Relaxed point defects in IrAsTe (P213)

Each is one defect in a periodic cell, named by the atoms that it adds and removes. Nearby atoms may have rearranged, and its site needn't be the most stable one. Unless it was free, the lattice is the bulk crystal's, which may come from another functional.

One interstitial Ir atom (As16Ir17Te16, charge +4, atomic moments summing to 0.8 μB), loosely relaxed in r2SCAN+rVV10:
49
Lattice="6.1834 -6.1834 -6.1834 6.1834 6.1834 -6.1834 6.1834 -6.1834 6.1834" pbc="T T T"
Te 13.112 -0.762 -10.026
Te 10.036 -2.32 -8.539
As 11.6 0.727 -8.51
Te 8.263 1.09 -7.242
As 7.054 -2.666 -7.021
As 13.171 -2.337 -6.968
As 6.944 3.908 -6.924
Ir 12.329 -0.098 -6.253
Ir 9.302 -3.124 -6.086
Ir 8.016 -0.876 -5.712
As 10.064 -6.963 -5.394
Te 5.422 -3.879 -5.388
Te 11.707 -3.867 -5.419
As 10.308 -0.909 -5.332
As 14.749 -3.819 -3.906
As 8.511 2.322 -3.87
Te 13.12 -6.964 -3.832
As 8.534 -3.904 -3.821
Te 6.852 -0.781 -3.529
Ir 9.331 -6.137 -3.175
Ir 15.514 -6.093 -3.204
Ir 9.328 0.025 -3.216
Ir 3.155 0.088 -3.137
Ir 6.245 -3.198 -2.977
Ir 12.479 -3.173 -3.008
Ir 6.246 3.021 -3.031
Te 10.029 -8.541 -2.36
As 11.521 -5.369 -2.446
Te 10.031 -2.357 -2.335
Te 3.853 -2.316 -2.33
As 11.615 0.736 -2.341
As 5.346 0.859 -2.257
Te 8.503 -5.398 -0.773
Te 8.538 0.767 -0.775
As 6.92 -2.358 -0.71
Te 2.368 0.691 -0.723
Ir 12.011 -6.019 -0.15
Ir 12.294 -0.059 -0.064
Ir 9.246 -9.188 0.042
Ir 6.116 -0.075 -0.049
Ir 3.032 -2.99 0.067
Ir 9.183 -2.999 0.069
Te 5.403 -3.884 0.75
As 10.026 -0.752 0.742
As 9.952 -6.909 0.788
Te 11.552 -3.725 0.767
As 8.519 -3.849 2.327
Te 6.982 -6.947 2.366
Ir 6.245 -3.197 3.135

One interstitial As atom (As17Ir16Te16, charge +1), loosely relaxed in r2SCAN+rVV10:
49
Lattice="6.1834 -6.1834 -6.1834 6.1834 6.1834 -6.1834 6.1834 -6.1834 6.1834" pbc="T T T"
Te 13.1 -0.752 -10.039
Ir 12.407 -3.141 -9.214
Te 10.002 -2.306 -8.523
As 11.6 0.755 -8.52
Te 8.326 1.056 -7.243
As 13.143 -2.328 -6.971
Te 14.695 -5.423 -6.932
Ir 9.132 -3.091 -6.144
Ir 15.379 -3.021 -6.141
As 8.565 -0.788 -5.552
Te 11.611 -3.884 -5.425
As 10.736 -1.09 -5.072
Te 13.1 -6.969 -3.87
As 14.701 -3.844 -3.901
As 8.478 2.333 -3.869
As 8.485 -3.881 -3.842
Te 6.717 -0.718 -3.689
Ir 9.335 -6.12 -3.19
Ir 15.529 -6.114 -3.214
Ir 3.157 0.093 -3.141
Ir 9.258 0.076 -3.139
Ir 6.217 -3.173 -3.016
Ir 12.436 -3.188 -3.015
Te 9.992 -8.53 -2.372
As 11.574 -5.44 -2.363
As 11.6 0.732 -2.367
Te 3.835 -2.316 -2.344
Te 10.008 -2.341 -2.321
As 5.327 0.883 -2.22
As 12.966 -8.586 -0.829
Te 8.57 -5.387 -0.793
Te 2.312 0.735 -0.752
As 6.927 -2.339 -0.748
As 13.097 -2.307 -0.75
Ir 12.17 -6.273 -0.059
Ir 6.241 -6.227 -0.129
Ir 6.104 -0.072 -0.064
Ir 12.276 -0.072 -0.085
Ir 3.035 -2.994 0.067
Ir 9.202 -3.017 0.068
Te 5.42 -3.881 0.709
As 10.026 -0.778 0.738
Te 11.577 -10.067 0.765
As 9.972 -6.946 0.755
Te 11.586 -3.848 0.755
As 3.845 -0.763 0.758
As 8.505 -3.842 2.327
Te 7.04 -6.962 2.357
Ir 6.202 -3.198 3.112

One interstitial As atom (As17Ir16Te16, charge +3), loosely relaxed in r2SCAN+rVV10:
49
Lattice="6.1834 -6.1834 -6.1834 6.1834 6.1834 -6.1834 6.1834 -6.1834 6.1834" pbc="T T T"
Te 13.303 -1.084 -10.375
Te 10.057 -2.3 -8.557
As 10.891 1.157 -8.119
As 13.162 -2.34 -6.964
Te 8.425 0.754 -6.902
Ir 12.365 -0.068 -6.258
Ir 9.248 -2.987 -6.164
Te 11.645 -3.839 -5.47
Te 5.46 -3.888 -5.439
As 10.04 -0.751 -5.44
Te 13.08 -6.957 -3.87
As 14.685 -3.854 -3.875
As 8.658 -3.762 -3.926
Te 13.122 -0.762 -3.853
Te 6.947 -0.755 -3.84
As 8.556 2.287 -3.839
Ir 9.345 -6.095 -3.159
Ir 15.447 -6.131 -3.219
Ir 9.363 0.055 -3.168
Ir 12.433 -3.169 -3.06
Ir 12.437 -9.337 -3.024
Ir 6.318 -3.152 -3.031
Ir 6.263 2.983 -3.036
As 6.957 -5.452 -2.49
Te 10.038 -8.525 -2.336
As 11.636 -5.423 -2.344
Te 3.842 -2.28 -2.335
Te 10.06 -2.308 -2.318
As 5.428 0.761 -2.336
As 13.128 -8.529 -0.765
As 13.13 -2.357 -0.825
Te 2.353 0.788 -0.788
Te 8.53 0.762 -0.766
As 6.961 -2.305 -0.737
Te 8.704 -5.41 -0.553
Ir 12.272 -6.292 -0.052
Ir 6.12 -0.065 -0.084
Ir 12.316 -0.071 -0.139
Ir 9.233 -9.218 0.072
Ir 3.029 -3.011 0.081
Ir 9.236 -2.988 0.087
Te 11.623 -3.87 0.742
As 3.873 -0.752 0.725
As 10.03 -0.74 0.74
As 10.113 -7.063 0.84
Te 5.452 -3.84 0.785
As 8.53 -3.82 2.355
Ir 9.351 -6.104 3.003
As 5.432 -5.407 3.817

One interstitial As atom (As17Ir16Te16, charge +5), loosely relaxed in r2SCAN+rVV10:
49
Lattice="6.1834 -6.1834 -6.1834 6.1834 6.1834 -6.1834 6.1834 -6.1834 6.1834" pbc="T T T"
Te 10.043 -2.318 -8.576
As 13.093 -2.317 -6.979
Te 8.584 0.783 -6.96
As 6.951 3.877 -6.925
Ir 9.263 -3.031 -6.154
Ir 12.323 -0.087 -6.23
Ir 15.313 -3.014 -6.143
Te 11.646 -3.859 -5.451
As 6.976 -3.773 -5.546
As 10.058 -0.758 -5.435
Te 5.451 2.326 -5.444
Te 13.148 -6.903 -3.897
Te 6.961 -0.747 -3.884
As 8.535 2.327 -3.876
Te 7.006 -6.992 -3.839
As 14.544 -3.733 -3.779
As 8.7 -3.914 -3.703
Ir 15.609 -6.032 -3.256
Ir 9.355 0.082 -3.182
Ir 9.395 -6.163 -3.137
Ir 6.288 -3.205 -3.103
Ir 12.371 -3.126 -3.001
Ir 6.26 3.016 -3.047
As 5.452 0.759 -2.385
Te 10.033 -8.551 -2.339
As 5.568 -5.486 -2.265
As 11.627 -5.406 -2.346
Te 3.872 -2.306 -2.326
Te 10.064 -2.256 -2.312
As 13.128 -8.316 -1.002
As 6.944 -2.352 -0.79
Te 2.515 0.671 -0.817
Te 8.468 0.767 -0.832
Te 8.568 -5.469 -0.736
Ir 12.339 -6.227 -0.111
Ir 6.132 -0.081 -0.111
Ir 12.371 -12.333 -0.031
Ir 9.224 -3.063 0.03
Ir 3.067 -3.016 0.058
As 9.986 -0.859 0.635
As 10.078 -6.973 0.729
Te 5.455 -3.867 0.721
As 3.906 -0.812 0.797
Te 10.788 -10.615 1.336
As 8.533 -3.87 2.29
Te 6.937 -6.917 2.355
Ir 9.374 -6.13 2.971
Ir 6.285 -3.149 3.095
As 5.452 -5.367 3.853

One interstitial As atom (As17Ir16Te16, charge -1), loosely relaxed in r2SCAN+rVV10:
49
Lattice="6.1834 -6.1834 -6.1834 6.1834 6.1834 -6.1834 6.1834 -6.1834 6.1834" pbc="T T T"
Te 13.136 -0.775 -10.065
Te 10.053 -2.277 -8.627
As 13.152 -2.315 -6.967
Te 14.693 -5.412 -6.945
As 6.962 -2.336 -6.948
Te 8.518 0.753 -6.948
Ir 9.312 -2.948 -6.302
Ir 12.318 -0.053 -6.288
Ir 9.178 3.142 -6.127
Te 11.61 -3.823 -5.467
As 10.041 -0.756 -5.457
As 16.219 -6.925 -5.408
Te 5.449 -3.858 -5.378
Te 5.438 2.318 -5.431
As 8.67 -4.461 -4.583
As 14.648 -3.872 -3.893
Te 13.104 -0.76 -3.891
As 8.509 2.328 -3.863
Te 13.118 -6.94 -3.848
Te 6.901 -0.738 -3.847
Ir 9.497 -6.31 -3.235
Ir 15.507 -6.084 -3.189
Ir 9.323 0.098 -3.192
Ir 12.393 -3.17 -3.062
Ir 6.248 3.043 -3.045
Ir 6.012 -3.001 -2.905
As 8.185 -3.647 -2.592
Te 3.655 -2.306 -2.361
As 5.414 0.794 -2.352
Te 10.059 -8.599 -2.315
As 5.383 -5.379 -2.342
As 11.619 -5.446 -2.337
Te 10.185 -2.125 -2.18
Te 2.297 0.764 -0.903
As 13.109 -2.341 -0.78
Te 8.598 -5.478 -0.749
As 6.856 -2.245 -0.643
Ir 12.305 -6.269 -0.077
Ir 12.288 -0.078 -0.111
Ir 6.095 -0.032 -0.068
Ir 9.231 -9.229 0.053
Ir 9.239 -3.015 0.162
As 3.864 -0.823 0.666
As 10.079 -7.011 0.775
Te 5.406 -3.866 0.761
As 8.523 -3.853 2.328
Ir 9.314 -6.111 2.965
Ir 6.255 -3.171 3.155
As 5.422 -5.403 3.829

One interstitial As atom (As17Ir16Te16, charge +2, atomic moments summing to 0.8 μB), loosely relaxed in r2SCAN+rVV10:
49
Lattice="6.1834 -6.1834 -6.1834 6.1834 6.1834 -6.1834 6.1834 -6.1834 6.1834" pbc="T T T"
Te 13.305 -1.069 -10.355
Te 10.044 -2.301 -8.56
As 10.902 1.125 -8.148
Te 8.536 -5.396 -6.965
As 13.162 -2.338 -6.964
Te 8.42 0.769 -6.912
Ir 9.25 -2.987 -6.161
Ir 12.367 -0.077 -6.247
Te 11.645 -3.84 -5.47
Te 5.455 -3.883 -5.435
As 10.036 -0.741 -5.449
Te 13.073 -6.967 -3.878
As 14.68 -3.854 -3.876
As 8.665 -3.774 -3.924
Te 13.123 -0.759 -3.85
Te 6.952 -0.747 -3.844
As 8.545 2.296 -3.841
Ir 9.406 -6.099 -3.151
Ir 15.422 -6.136 -3.221
Ir 3.165 0.074 -3.165
Ir 9.359 0.063 -3.172
Ir 12.434 -3.164 -3.058
Ir 6.312 -3.122 -3.041
Ir 6.246 2.989 -3.032
As 6.935 -5.42 -2.475
Te 10.043 -8.526 -2.334
As 11.65 -5.421 -2.341
Te 3.842 -2.29 -2.333
Te 10.058 -2.304 -2.322
As 5.427 0.761 -2.336
As 13.131 -8.53 -0.766
As 13.124 -2.348 -0.819
Te 8.535 0.759 -0.763
As 6.964 -2.306 -0.742
Te 8.72 -5.44 -0.571
Ir 12.286 -6.287 -0.054
Ir 6.12 -0.066 -0.094
Ir 12.302 -0.069 -0.133
Ir 9.231 -9.222 0.07
Ir 3.023 -3.002 0.079
Ir 9.237 -3 0.083
Te 11.622 -3.872 0.742
As 3.878 -0.748 0.727
As 10.034 -0.749 0.747
Te 5.448 -3.846 0.776
As 10.122 -7.066 0.859
As 8.528 -3.834 2.35
Ir 6.252 -3.16 3.157
As 5.429 -5.408 3.822

One interstitial As atom (As17Ir16Te16, charge +4, atomic moments summing to 0.8 μB), loosely relaxed in r2SCAN+rVV10:
49
Lattice="6.1834 -6.1834 -6.1834 6.1834 6.1834 -6.1834 6.1834 -6.1834 6.1834" pbc="T T T"
Te 10.043 -2.316 -8.581
As 13.096 -2.314 -6.977
Te 8.577 0.785 -6.96
As 6.951 3.867 -6.932
Ir 9.275 -3.013 -6.164
Ir 12.321 -0.083 -6.234
Ir 15.315 -3.014 -6.141
Te 11.645 -3.855 -5.455
As 7.001 -3.794 -5.538
As 10.061 -0.75 -5.439
Te 5.449 2.32 -5.445
Te 13.149 -6.905 -3.898
Te 6.961 -0.752 -3.884
As 8.537 2.327 -3.871
Te 6.992 -6.986 -3.84
As 14.55 -3.741 -3.793
As 8.688 -3.903 -3.7
Ir 15.595 -6.04 -3.235
Ir 9.353 0.082 -3.182
Ir 9.388 -6.16 -3.143
Ir 6.288 -3.185 -3.062
Ir 12.38 -3.131 -3.006
Ir 6.256 3.016 -3.05
As 5.455 0.755 -2.382
Te 10.038 -8.551 -2.337
As 5.544 -5.466 -2.261
As 11.627 -5.411 -2.348
Te 3.863 -2.311 -2.331
Te 10.075 -2.249 -2.301
As 13.152 -8.323 -0.994
As 6.945 -2.347 -0.782
Te 2.504 0.674 -0.83
Te 8.475 0.761 -0.821
Te 8.561 -5.468 -0.739
Ir 12.337 -6.231 -0.109
Ir 6.13 -0.079 -0.108
Ir 12.372 -0.011 -0.054
Ir 9.22 -3.064 0.033
Ir 3.057 -3.013 0.058
As 10.005 -0.863 0.647
As 10.076 -6.978 0.726
Te 5.448 -3.862 0.729
As 3.9 -0.803 0.79
Te 10.806 -10.601 1.318
Te 6.935 -6.916 2.348
As 8.532 -3.871 2.289
Ir 9.377 -6.131 2.968
Ir 6.282 -3.146 3.097
As 5.452 -5.371 3.851

One interstitial Te atom (As16Ir16Te17, charge +2), relaxed in r2SCAN+rVV10:
49
Lattice="6.1834 -6.1834 -6.1834 6.1834 6.1834 -6.1834 6.1834 -6.1834 6.1834" pbc="T T T"
Te 13.02 -0.815 -10.086
Te 9.966 -2.343 -8.622
As 11.505 0.741 -8.567
As 13.029 -2.369 -7.003
Te 8.462 0.736 -7.006
Ir 9.168 -3.008 -6.256
Ir 12.178 -0.128 -6.289
Ir 15.32 -3.041 -6.188
Ir 9.161 3.138 -6.187
Te 11.549 -3.891 -5.505
As 9.927 -0.78 -5.493
Te 8.299 -3.972 -4.067
Te 13.164 -7.062 -4.04
As 14.64 -3.874 -3.926
Te 6.846 -0.761 -3.9
Te 13.047 -0.777 -3.904
As 8.42 2.364 -3.95
Ir 9.281 -6.324 -3.262
Ir 9.199 0.159 -3.298
Ir 15.454 -6.125 -3.228
Ir 6.104 -3.153 -3.065
Ir 12.372 -3.205 -3.096
Ir 6.162 3.007 -3.092
Te 9.986 -8.598 -2.405
As 11.742 -5.676 -2.442
Te 3.741 -2.35 -2.407
As 5.347 0.746 -2.403
As 10.035 -4.015 -2.198
Te 10.364 -1.609 -2.032
As 13.068 -8.536 -0.859
Te 2.291 0.737 -0.861
As 6.872 -2.357 -0.846
As 13.119 -2.355 -0.8
Te 8.429 0.78 -0.827
Te 8.348 -5.6 -0.733
Ir 6.054 -0.101 -0.162
Ir 12.257 -6.314 -0.13
Ir 12.269 -0.06 -0.11
Ir 9.138 -3.066 0.004
Te 11.521 -10.051 0.677
As 9.991 -7 0.706
Te 5.37 -3.884 0.67
Te 11.569 -3.9 0.698
As 3.795 -0.827 0.656
As 9.979 -0.754 0.746
As 8.474 -3.891 2.26
Ir 9.279 -6.151 2.94
Ir 6.231 -3.174 3.053
As 5.419 -5.313 3.765

One interstitial Te atom (As16Ir16Te17, charge +4), loosely relaxed in r2SCAN+rVV10:
49
Lattice="6.1834 -6.1834 -6.1834 6.1834 6.1834 -6.1834 6.1834 -6.1834 6.1834" pbc="T T T"
Te 12.983 -0.798 -10.116
Te 9.966 -2.35 -8.618
As 11.495 0.748 -8.567
As 13.033 -2.363 -7.015
Te 8.484 0.727 -6.975
Ir 9.146 -3.029 -6.266
Ir 12.186 -0.127 -6.31
Ir 15.315 -3.038 -6.186
Ir 9.17 3.137 -6.178
Te 11.547 -3.884 -5.511
As 9.949 -0.8 -5.479
As 16.054 -6.941 -5.398
Te 13.141 -7.054 -4.048
Te 8.322 -3.897 -4.041
As 14.648 -3.872 -3.925
Te 6.863 -0.762 -3.875
Te 13.072 -0.797 -3.946
As 8.428 2.352 -3.944
Ir 9.242 -6.25 -3.263
Ir 9.258 0.152 -3.251
Ir 15.444 -6.121 -3.197
Ir 6.097 -3.169 -3.08
Ir 12.387 -3.213 -3.079
Ir 6.173 3.006 -3.096
Te 9.968 -8.56 -2.409
As 11.808 -5.653 -2.397
Te 3.748 -2.347 -2.408
As 5.339 0.75 -2.402
As 10.064 -4.041 -2.219
Te 10.491 -1.544 -1.875
As 13.064 -8.539 -0.861
As 6.867 -2.351 -0.858
Te 2.259 0.703 -0.865
As 13.139 -2.444 -0.797
Te 8.4 0.801 -0.827
Te 8.361 -5.59 -0.732
Ir 12.16 -0.163 -0.247
Ir 6.039 -0.09 -0.159
Ir 12.27 -6.326 -0.108
Ir 9.144 -3.071 0.002
Te 11.51 -10.079 0.637
As 10.006 -7.003 0.712
Te 5.374 -3.873 0.651
Te 11.561 -3.922 0.727
As 3.786 -0.815 0.665
As 8.467 -3.888 2.261
Ir 9.272 -6.149 2.937
Ir 6.22 -3.148 3.048
As 5.423 -5.299 3.639

One interstitial Te atom (As16Ir16Te17, charge +3, atomic moments summing to 0.8 μB), relaxed in r2SCAN+rVV10:
49
Lattice="6.1834 -6.1834 -6.1834 6.1834 6.1834 -6.1834 6.1834 -6.1834 6.1834" pbc="T T T"
Te 13.004 -0.807 -10.103
Te 9.965 -2.349 -8.62
As 11.502 0.744 -8.57
As 13.03 -2.366 -7.01
Te 8.475 0.732 -6.988
Ir 9.156 -3.021 -6.262
Ir 12.182 -0.128 -6.302
Ir 15.316 -3.037 -6.186
Ir 9.165 3.138 -6.181
Te 11.548 -3.887 -5.506
As 9.94 -0.794 -5.485
As 16.111 -6.941 -5.413
Te 8.306 -3.932 -4.055
Te 13.154 -7.058 -4.044
As 14.644 -3.875 -3.925
Te 6.857 -0.762 -3.885
Te 13.056 -0.789 -3.926
As 8.426 2.356 -3.946
Ir 9.262 -6.277 -3.261
Ir 9.235 0.153 -3.274
Ir 15.449 -6.124 -3.211
Ir 6.095 -3.161 -3.077
Ir 12.38 -3.213 -3.084
Ir 6.168 3.006 -3.093
Te 9.973 -8.574 -2.407
As 11.775 -5.665 -2.416
Te 3.741 -2.35 -2.407
As 5.344 0.747 -2.402
As 10.05 -4.027 -2.216
Te 10.432 -1.576 -1.943
As 13.066 -8.538 -0.861
As 6.868 -2.355 -0.857
Te 2.274 0.719 -0.863
As 13.131 -2.396 -0.796
Te 8.417 0.791 -0.826
Te 8.354 -5.594 -0.734
Ir 6.049 -0.095 -0.16
Ir 12.219 -0.104 -0.174
Ir 12.265 -6.32 -0.116
Ir 9.139 -3.074 0
Te 11.513 -10.065 0.653
As 9.999 -7 0.709
Te 5.372 -3.878 0.657
Te 11.565 -3.912 0.712
As 3.79 -0.819 0.66
As 8.468 -3.891 2.26
Ir 9.274 -6.151 2.938
Ir 6.222 -3.159 3.048
As 5.416 -5.305 3.697

One interstitial Te atom (As16Ir16Te17, charge +5, atomic moments summing to 0.8 μB), relaxed in r2SCAN+rVV10:
49
Lattice="6.1834 -6.1834 -6.1834 6.1834 6.1834 -6.1834 6.1834 -6.1834 6.1834" pbc="T T T"
Te 12.985 -0.803 -10.119
Te 9.97 -2.35 -8.616
As 11.5 0.748 -8.568
As 13.032 -2.363 -7.014
Te 8.491 0.72 -6.969
Ir 9.148 -3.035 -6.269
Ir 12.186 -0.121 -6.314
Ir 15.312 -3.04 -6.182
Ir 9.177 3.131 -6.172
Te 11.548 -3.885 -5.512
As 9.955 -0.803 -5.475
As 16.046 -6.933 -5.404
Te 8.284 -3.899 -4.07
Te 13.122 -7.036 -4.038
As 14.644 -3.872 -3.921
Te 6.864 -0.757 -3.869
Te 13.071 -0.803 -3.948
As 8.432 2.362 -3.938
Ir 9.238 -6.233 -3.248
Ir 15.442 -6.124 -3.199
Ir 9.259 0.15 -3.245
Ir 6.085 -3.17 -3.082
Ir 12.366 -3.221 -3.065
Ir 6.174 3.004 -3.092
Te 9.973 -8.556 -2.402
As 11.818 -5.638 -2.363
Te 3.74 -2.346 -2.402
As 5.334 0.75 -2.399
As 10.032 -4.017 -2.279
Te 10.515 -1.534 -1.862
As 13.07 -8.541 -0.863
As 6.873 -2.358 -0.865
Te 2.258 0.701 -0.872
As 13.144 -2.46 -0.784
Te 8.391 0.804 -0.83
Te 8.375 -5.605 -0.729
Ir 12.149 -0.167 -0.245
Ir 6.038 -0.094 -0.157
Ir 12.278 -6.329 -0.096
Ir 9.169 -3.092 -0.043
Te 11.503 -10.081 0.631
Te 5.385 -3.874 0.65
As 10.016 -7.012 0.721
Te 11.568 -3.929 0.732
As 3.785 -0.812 0.667
As 8.474 -3.884 2.253
Ir 9.271 -6.15 2.934
Ir 6.227 -3.137 3.042
As 5.428 -5.292 3.64

Ir in place of one As atom (As15Ir17Te16, charge +4), loosely relaxed in r2SCAN+rVV10:
48
Lattice="6.1834 -6.1834 -6.1834 6.1834 6.1834 -6.1834 6.1834 -6.1834 6.1834" pbc="T T T"
Te 13.097 -0.758 -10.07
Te 10.01 -2.346 -8.545
As 11.565 0.731 -8.525
As 13.108 -2.352 -6.958
Te 8.498 0.742 -6.958
Ir 12.284 -0.1 -6.277
Ir 9.167 -3.043 -6.092
Ir 15.371 -3.033 -6.135
Ir 9.188 3.139 -6.117
As 10.029 -0.754 -5.469
Te 11.614 -3.884 -5.445
Te 13.103 -6.968 -3.873
As 14.717 -3.874 -3.89
Te 6.911 -0.76 -3.877
Te 13.121 -0.79 -3.867
As 8.473 2.343 -3.881
Ir 8.594 -3.72 -3.77
Ir 15.5 -6.123 -3.186
Ir 9.311 -6.023 -3.209
Ir 9.314 0.05 -3.212
Ir 6.286 -3.211 -3.032
Ir 12.442 -3.192 -3.035
Ir 6.225 2.999 -3.036
Te 10.006 -8.517 -2.361
As 11.579 0.737 -2.379
As 11.613 -5.484 -2.333
Te 3.832 -2.353 -2.347
Te 10.07 -2.337 -2.31
As 5.399 0.743 -2.331
As 13.094 -8.541 -0.783
As 13.101 -2.359 -0.768
Te 2.302 0.725 -0.769
Te 8.501 0.754 -0.793
Te 8.494 -5.448 -0.747
As 6.908 -2.342 -0.747
Ir 12.281 -6.288 -0.084
Ir 6.094 -0.088 -0.086
Ir 12.27 -0.109 -0.113
Ir 9.191 -3.046 0.073
Te 11.595 -10.077 0.707
As 10.017 -6.967 0.744
Te 5.409 -3.875 0.734
As 3.835 -0.792 0.727
As 10.008 -0.774 0.731
Te 11.589 -3.877 0.751
As 8.49 -3.885 2.338
Ir 9.327 -6.129 3.012
Ir 6.221 -3.181 3.139

Ir in place of one As atom (As15Ir17Te16, charge +3, atomic moments summing to 0.9 μB), loosely relaxed in r2SCAN+rVV10:
48
Lattice="6.1834 -6.1834 -6.1834 6.1834 6.1834 -6.1834 6.1834 -6.1834 6.1834" pbc="T T T"
Te 13.103 -0.76 -10.065
Te 10.016 -2.343 -8.55
As 11.566 0.731 -8.521
As 13.105 -2.349 -6.955
Te 8.499 0.74 -6.956
Ir 12.286 -0.096 -6.275
Ir 9.169 -3.044 -6.11
Ir 15.371 -3.037 -6.136
Ir 9.188 3.136 -6.12
As 10.026 -0.761 -5.467
Te 11.606 -3.88 -5.448
Te 13.105 -6.969 -3.87
As 14.702 -3.871 -3.88
Te 6.917 -0.769 -3.873
Te 13.112 -0.788 -3.86
As 8.482 2.334 -3.876
Ir 8.575 -3.736 -3.793
Ir 15.505 -6.12 -3.187
Ir 9.329 -6.043 -3.201
Ir 9.317 0.06 -3.197
Ir 6.273 -3.214 -3.019
Ir 12.427 -3.192 -3.039
Ir 6.233 3.001 -3.034
Te 10.006 -8.517 -2.361
As 11.584 0.738 -2.367
As 11.624 -5.469 -2.332
Te 3.825 -2.352 -2.348
Te 10.045 -2.329 -2.337
As 5.407 0.742 -2.341
As 13.085 -8.536 -0.784
Te 8.501 -5.441 -0.75
As 13.099 -2.362 -0.768
Te 2.309 0.722 -0.774
Te 8.501 0.752 -0.787
As 6.906 -2.342 -0.745
Ir 12.28 -6.288 -0.083
Ir 6.094 -0.087 -0.086
Ir 12.278 -0.104 -0.105
Ir 9.188 -3.043 0.074
Te 11.599 -10.074 0.716
As 10.016 -6.969 0.739
Te 5.409 -3.878 0.736
Te 11.593 -3.878 0.746
As 3.832 -0.795 0.725
As 10.011 -0.774 0.725
As 8.496 -3.882 2.339
Ir 9.329 -6.126 3.006
Ir 6.226 -3.18 3.14

Ir in place of one Te atom (As16Ir17Te15, charge +1, atomic moments summing to 1.9 μB), loosely relaxed in r2SCAN+rVV10:
48
Lattice="6.1834 -6.1834 -6.1834 6.1834 6.1834 -6.1834 6.1834 -6.1834 6.1834" pbc="T T T"
Ir 9.352 0.076 -9.332
Ir 12.441 -3.15 -9.197
Te 10.03 -2.329 -8.53
Te 8.54 -5.404 -6.915
Te 14.73 -5.417 -6.921
As 6.955 -2.323 -6.927
As 13.134 -2.318 -6.931
Te 8.544 0.769 -6.913
As 6.93 3.879 -6.916
Ir 12.32 -0.055 -6.241
Ir 9.234 -2.991 -6.1
As 10.045 -6.932 -5.408
As 16.24 -6.919 -5.428
Te 5.449 -3.838 -5.419
Te 11.634 -3.839 -5.423
As 10.064 -0.758 -5.414
Te 5.455 2.344 -5.425
Te 6.957 -6.915 -3.828
Te 13.125 -6.92 -3.827
As 8.596 -3.764 -3.773
As 14.699 -3.841 -3.843
Te 6.943 -0.74 -3.833
As 8.53 2.327 -3.829
Ir 9.366 -6.102 -3.131
Ir 9.374 -0.012 -3.132
Ir 3.174 0.077 -3.15
Ir 12.435 -9.323 -3.015
Ir 6.257 -3.132 -3.001
Ir 12.354 -3.12 -2.995
Ir 9.97 -2.405 -2.391
Te 10.043 -8.511 -2.32
As 5.439 -5.408 -2.324
As 11.61 -5.41 -2.3
Te 3.832 -2.327 -2.33
As 5.444 0.774 -2.317
As 6.951 -2.3 -0.759
Te 8.537 -5.415 -0.738
Ir 12.32 -6.24 -0.055
Ir 6.139 -0.055 -0.054
Ir 12.318 -0.054 -0.053
Ir 9.248 -2.989 -0.002
Ir 9.22 -9.182 0.074
Ir 3.039 -3.01 0.083
As 10.048 -6.924 0.768
Te 5.454 -3.836 0.756
Te 6.944 -6.925 2.349
As 8.529 -3.843 2.331
As 5.441 -5.438 3.87

Ir in place of one Te atom (As16Ir17Te15, charge +3), loosely relaxed in r2SCAN+rVV10:
48
Lattice="6.1834 -6.1834 -6.1834 6.1834 6.1834 -6.1834 6.1834 -6.1834 6.1834" pbc="T T T"
Te 10.025 -2.338 -8.549
As 11.601 0.762 -8.522
Te 8.535 -5.414 -6.933
As 13.13 -2.329 -6.948
Te 8.527 0.757 -6.936
As 6.925 3.883 -6.925
Ir 12.31 -0.059 -6.251
Ir 9.216 -3.003 -6.121
As 10.055 -0.773 -5.456
As 16.247 -6.923 -5.439
Te 5.441 -3.845 -5.432
Te 11.624 -3.846 -5.445
Te 5.445 2.344 -5.436
Te 13.119 -6.942 -3.852
As 14.688 -3.85 -3.87
Te 6.927 -0.747 -3.854
Te 6.958 -6.927 -3.833
As 8.561 -3.765 -3.813
As 8.523 2.306 -3.848
Ir 15.522 -6.121 -3.172
Ir 9.366 -6.1 -3.141
Ir 9.383 -0.104 -3.121
Ir 6.247 -3.151 -3.015
Ir 12.302 -3.105 -2.999
Ir 6.256 3.02 -3.028
Ir 9.947 -2.452 -2.421
Te 10.041 -8.525 -2.342
As 11.607 -5.443 -2.311
Te 3.817 -2.343 -2.348
As 11.611 0.728 -2.308
As 5.432 0.762 -2.331
As 13.132 -8.52 -0.768
As 6.915 -2.312 -0.783
Te 8.531 0.754 -0.756
Te 8.527 -5.43 -0.75
Ir 12.3 -6.244 -0.071
Ir 9.263 -2.982 -0.064
Ir 6.129 -0.068 -0.071
Ir 12.315 -0.06 -0.054
Ir 9.215 -9.198 0.04
Ir 3.028 -3.028 0.063
Te 5.44 -3.846 0.748
As 10.04 -6.941 0.753
As 3.849 -0.768 0.758
Te 6.939 -6.932 2.331
As 8.526 -3.859 2.316
Ir 9.35 -6.121 3.015
Ir 6.25 -3.159 3.155
